Relaxed structures: Cu3Au(111) on C-ended W2C(110) (ζ-Fe2N structure)

The metal film is strained to fit the substrate, and the learned potential PET-MAD placed it. DFT then relaxed the substrate's upper half and the film's two nearest planes, with the rest of the film rigid.

The substrate's slab alone (36 C and 72 W atoms), relaxed in r2SCAN+rVV10:
108
Lattice="0 -5.1952 0 23.0364 0 0 0 0 29.7347" pbc="T T F"
C 3.2 -4.058 5.502
C 10.879 -4.058 5.502
C 18.558 -4.058 5.502
C 7.039 -3.735 5.5
C 14.717 -3.735 5.5
C 22.396 -3.735 5.5
W 5.256 -4.722 5.757
W 12.934 -4.722 5.757
W 20.613 -4.722 5.757
W 1.415 -3.071 5.757
W 9.094 -3.071 5.757
W 16.772 -3.071 5.757
W 6.268 -2.126 6.525
W 13.947 -2.126 6.525
W 21.626 -2.126 6.525
W 2.428 -0.471 6.526
W 10.107 -0.471 6.526
W 17.786 -0.471 6.526
W 0.01 -4.768 7.279
W 7.689 -4.768 7.279
W 15.368 -4.768 7.279
W 3.85 -3.025 7.279
W 11.529 -3.025 7.279
W 19.208 -3.025 7.279
W 1.103 -2.272 8.242
W 8.781 -2.272 8.242
W 16.46 -2.272 8.242
W 4.942 -0.327 8.243
W 12.62 -0.327 8.243
W 20.299 -0.327 8.243
C 3.019 -1.313 8.284
C 6.859 -1.285 8.284
C 10.698 -1.313 8.284
C 14.537 -1.285 8.284
C 18.377 -1.313 8.284
C 22.216 -1.285 8.284
W 2.243 -4.761 9.183
W 9.921 -4.761 9.183
W 17.6 -4.761 9.183
W 6.082 -3.032 9.182
W 13.761 -3.032 9.182
W 21.44 -3.032 9.182
W 3.537 -2.176 10.085
W 11.216 -2.176 10.085
W 18.895 -2.176 10.085
W 7.377 -0.422 10.085
W 15.056 -0.422 10.085
W 22.734 -0.422 10.085
W 4.704 -4.753 11.029
W 12.383 -4.753 11.029
W 20.061 -4.753 11.029
C 2.792 -3.893 11.03
C 6.632 -3.9 11.03
C 10.471 -3.893 11.03
C 14.311 -3.9 11.03
C 18.15 -3.893 11.03
C 21.99 -3.9 11.03
W 0.864 -3.04 11.029
W 8.543 -3.04 11.029
W 16.222 -3.04 11.029
W 5.869 -2.195 12.014
W 13.548 -2.195 12.014
W 21.227 -2.195 12.014
C 0.124 -1.329 11.959
C 3.963 -1.269 11.959
C 7.803 -1.329 11.959
C 11.642 -1.269 11.959
C 15.482 -1.329 11.959
C 19.321 -1.269 11.959
W 2.03 -0.403 12.014
W 9.708 -0.403 12.014
W 17.387 -0.403 12.014
W 7.102 -4.774 12.895
W 14.781 -4.774 12.895
W 22.46 -4.774 12.895
W 3.263 -3.019 12.896
W 10.942 -3.019 12.896
W 18.62 -3.019 12.896
W 0.534 -2.229 13.842
W 8.213 -2.229 13.842
W 15.892 -2.229 13.842
W 4.374 -0.369 13.842
W 12.053 -0.369 13.842
W 19.731 -0.369 13.842
W 1.723 -4.731 14.611
W 9.402 -4.731 14.611
W 17.08 -4.731 14.611
W 5.562 -3.062 14.611
W 13.241 -3.062 14.611
W 20.92 -3.062 14.611
C 3.64 -3.89 14.906
C 7.479 -3.903 14.906
C 11.318 -3.89 14.906
C 15.158 -3.903 14.906
C 18.997 -3.89 14.906
C 22.837 -3.903 14.906
W 3.026 -2.02 15.45
W 10.705 -2.02 15.45
W 18.384 -2.02 15.45
W 6.865 -0.578 15.45
W 14.544 -0.578 15.45
W 22.223 -0.578 15.45
C 4.967 -1.386 15.754
C 12.646 -1.386 15.754
C 20.325 -1.386 15.754
C 1.128 -1.213 15.754
C 8.806 -1.213 15.754
C 16.485 -1.213 15.754

The strained film alone (20 Au and 60 Cu atoms), relaxed in r2SCAN+rVV10:
80
Lattice="0 -5.1952 0 23.0364 0 0 0 0 29.7347" pbc="T T F"
Au 15.259 -4.206 17.941
Au 1.437 -3.167 17.941
Au 10.652 -2.128 17.941
Au 19.866 -1.089 17.941
Au 6.045 -0.05 17.941
Cu 17.613 -5.146 18.011
Cu 10.572 -4.734 18.019
Cu 22.163 -4.711 18.02
Cu 3.791 -4.107 18.011
Cu 8.341 -3.672 18.02
Cu 19.786 -3.695 18.019
Cu 13.006 -3.068 18.011
Cu 5.965 -2.656 18.019
Cu 17.555 -2.633 18.02
Cu 22.22 -2.029 18.011
Cu 3.733 -1.594 18.02
Cu 15.179 -1.617 18.019
Cu 8.398 -0.99 18.011
Cu 1.357 -0.578 18.019
Cu 12.948 -0.555 18.02
Cu 7.528 -4.928 20.106
Cu 19.054 -4.95 20.119
Cu 0.61 -4.412 20.109
Au 12.128 -4.403 20.107
Cu 5.232 -3.911 20.119
Cu 16.742 -3.889 20.106
Cu 9.825 -3.373 20.109
Au 21.343 -3.364 20.107
Cu 14.446 -2.872 20.119
Cu 2.92 -2.849 20.106
Au 7.521 -2.325 20.107
Cu 19.039 -2.333 20.109
Cu 0.624 -1.833 20.119
Cu 12.135 -1.81 20.106
Cu 5.217 -1.294 20.109
Au 16.735 -1.286 20.107
Cu 9.839 -0.794 20.119
Cu 21.349 -0.771 20.106
Cu 14.432 -0.255 20.109
Au 2.913 -0.246 20.107
Cu 4.399 -5.169 22.233
Cu 15.917 -5.169 22.233
Au 9.006 -4.65 22.233
Cu 20.524 -4.65 22.233
Cu 2.095 -4.13 22.233
Cu 13.613 -4.13 22.233
Cu 6.702 -3.611 22.233
Au 18.221 -3.611 22.233
Cu 11.31 -3.091 22.233
Cu 22.828 -3.091 22.233
Au 4.399 -2.572 22.233
Cu 15.917 -2.571 22.233
Cu 9.006 -2.052 22.233
Cu 20.524 -2.052 22.233
Cu 2.095 -1.532 22.233
Au 13.613 -1.532 22.233
Cu 6.702 -1.013 22.233
Cu 18.221 -1.013 22.233
Cu 11.31 -0.493 22.233
Au 22.828 -0.493 22.233
Au 5.935 -4.996 24.378
Cu 17.453 -4.996 24.378
Cu 10.542 -4.476 24.378
Cu 22.06 -4.476 24.378
Cu 3.631 -3.957 24.378
Au 15.149 -3.957 24.378
Cu 8.238 -3.437 24.378
Cu 19.756 -3.437 24.378
Au 1.327 -2.918 24.378
Cu 12.845 -2.918 24.378
Cu 5.935 -2.398 24.378
Cu 17.453 -2.398 24.378
Au 10.542 -1.879 24.378
Cu 22.06 -1.879 24.378
Cu 3.631 -1.359 24.378
Cu 15.149 -1.359 24.378
Cu 8.238 -0.84 24.378
Au 19.756 -0.84 24.378
Cu 1.327 -0.32 24.378
Cu 12.845 -0.32 24.378
